Relaxed crystal structures

Nb2CS2 (P-3m1), relaxed in PBE:
{"group": "P-3m1", "cell": {"a": 3.282, "c": 9.525}, "sites": [["Nb", "2d", "1/3", "2/3", 0.1253], ["C", "1a", 0, 0, 0], ["S", "2d", "1/3", "2/3", 0.7029]]}

Nb2C (P-3m1), relaxed in PBE:
{"group": "P-3m1", "cell": {"a": 3.137, "c": 4.989}, "sites": [["Nb", "2d", "1/3", "2/3", 0.2496], ["C", "1a", 0, 0, 0]]}

Nb2CS (P63/mmc), relaxed in PBE:
{"group": "P6_3/mmc", "cell": {"a": 3.303, "c": 11.676}, "sites": [["Nb", "4f", "1/3", "2/3", 0.0952], ["C", "2a", 0, 0, 0], ["S", "2d", "1/3", "2/3", 0.75]]}

Nb4C3 (R-3m), relaxed in PBE:
{"group": "R-3m", "cell": {"a": 3.155, "c": 30.518}, "sites": [["Nb", "6c", 0, 0, 0.1253], ["Nb", "6c", 0, 0, 0.2897], ["C", "3a", 0, 0, 0], ["C", "6c", 0, 0, 0.4198]]}

Nb9C8S2 (R-3m), relaxed in PBE:
{"group": "R-3m", "cell": {"a": 3.195, "c": 85.082}, "sites": [["Nb", "3a", 0, 0, 0], ["Nb", "6c", 0, 0, 0.3637], ["Nb", "6c", 0, 0, 0.727], ["Nb", "6c", 0, 0, 0.0914], ["Nb", "6c", 0, 0, 0.4538], ["C", "6c", 0, 0, 0.6818], ["C", "6c", 0, 0, 0.0455], ["C", "6c", 0, 0, 0.409], ["C", "6c", 0, 0, 0.7727], ["S", "6c", 0, 0, 0.14]]}

Nb2CS2 (P63/mmc), relaxed in PBE:
{"group": "P6_3/mmc", "cell": {"a": 3.237, "c": 20.232}, "sites": [["Nb", "4f", "1/3", "2/3", 0.0611], ["C", "2a", 0, 0, 0], ["S", "4e", 0, 0, 0.1432]]}

Nb9C8S2 (P-3m1), relaxed in PBE:
{"group": "P-3m1", "cell": {"a": 3.183, "c": 27.894}, "sites": [["Nb", "1a", 0, 0, 0], ["C", "2d", "2/3", "1/3", 0.0462], ["Nb", "2d", "1/3", "2/3", 0.0929], ["C", "2c", 0, 0, 0.1391], ["Nb", "2d", "2/3", "1/3", 0.1844], ["C", "2d", "1/3", "2/3", 0.2318], ["Nb", "2c", 0, 0, 0.2792], ["C", "2d", "2/3", "1/3", 0.3242], ["Nb", "2d", "1/3", "2/3", 0.3694], ["S", "2d", "2/3", "1/3", 0.4295]]}

Nb5C4S (R3m), relaxed in PBE:
{"group": "R3m", "cell": {"a": 3.178, "c": 91.743}, "sites": [["S", "3a", 0, 0, 0.3333], ["Nb", "3a", 0, 0, 0.0182], ["C", "3a", 0, 0, 0.3654], ["Nb", "3a", 0, 0, 0.7122], ["C", "3a", 0, 0, 0.0602], ["Nb", "3a", 0, 0, 0.408], ["C", "3a", 0, 0, 0.7555], ["Nb", "3a", 0, 0, 0.1016], ["Nb", "3a", 0, 0, 0.4624], ["C", "3a", 0, 0, 0.8084], ["Nb", "3a", 0, 0, 0.156], ["C", "3a", 0, 0, 0.5037], ["Nb", "3a", 0, 0, 0.8515], ["C", "3a", 0, 0, 0.1986], ["Nb", "3a", 0, 0, 0.5458], ["C", "3a", 0, 0, 0.8936], ["Nb", "3a", 0, 0, 0.2414], ["C", "3a", 0, 0, 0.5884], ["Nb", "3a", 0, 0, 0.9355], ["S", "3a", 0, 0, 0.6204]]}

Nb9C8S2 (P-6m2), relaxed in PBE:
{"group": "P-6m2", "cell": {"a": 3.175, "c": 28.511}, "sites": [["Nb", "1a", 0, 0, 0], ["C", "2i", "2/3", "1/3", 0.0467], ["Nb", "2h", "1/3", "2/3", 0.0916], ["C", "2g", 0, 0, 0.1369], ["Nb", "2i", "2/3", "1/3", 0.1821], ["C", "2h", "1/3", "2/3", 0.2282], ["Nb", "2g", 0, 0, 0.2746], ["C", "2i", "2/3", "1/3", 0.3188], ["Nb", "2h", "1/3", "2/3", 0.3631], ["S", "2i", "2/3", "1/3", 0.422]]}

Nb3C7 (Pmmm), relaxed in PBE:
{"group": "Pmmm", "cell": {"a": 4.68, "b": 4.357, "c": 13.029}, "sites": [["C", "1a", 0, 0, 0], ["C", "1f", 0.5, 0.5, 0], ["Nb", "1b", 0.5, 0, 0], ["Nb", "1e", 0, 0.5, 0], ["Nb", "2q", 0, 0, 0.1603], ["Nb", "2t", 0.5, 0.5, 0.1603], ["C", "2s", 0.5, 0, 0.1762], ["C", "2r", 0, 0.5, 0.1763], ["C", "2n", 0, 0.3354, 0.5], ["C", "2p", 0.5, 0.3354, 0.5], ["C", "4z", 0.25, 0.1646, 0.5]]}

Nb3C2 (R-3m), no spin, relaxed in PBE:
{"group": "R-3m", "cell": {"a": 3.168, "c": 22.477}, "sites": [["Nb", "3a", 0, 0, 0], ["Nb", "6c", 0, 0, 0.7779], ["C", "6c", 0, 0, 0.3926]]}

Nb5C4S (R-3m), relaxed in PBE:
{"group": "R-3m", "cell": {"a": 3.182, "c": 91.897}, "sites": [["Nb", "6c", 0, 0, 0.6804], ["C", "6c", 0, 0, 0.0262], ["Nb", "6c", 0, 0, 0.3741], ["C", "6c", 0, 0, 0.7215], ["Nb", "6c", 0, 0, 0.0688], ["C", "6c", 0, 0, 0.4163], ["Nb", "6c", 0, 0, 0.764], ["C", "6c", 0, 0, 0.1111], ["Nb", "6c", 0, 0, 0.4581], ["S", "6c", 0, 0, 0.143]]}

Nb5C4 (P-3m1), no spin, relaxed in PBE:
{"group": "P-3m1", "cell": {"a": 3.171, "c": 12.678}, "sites": [["Nb", "1a", 0, 0, 0], ["C", "2d", "2/3", "1/3", 0.1015], ["Nb", "2d", "1/3", "2/3", 0.2046], ["C", "2c", 0, 0, 0.3099], ["Nb", "2d", "2/3", "1/3", 0.4001]]}
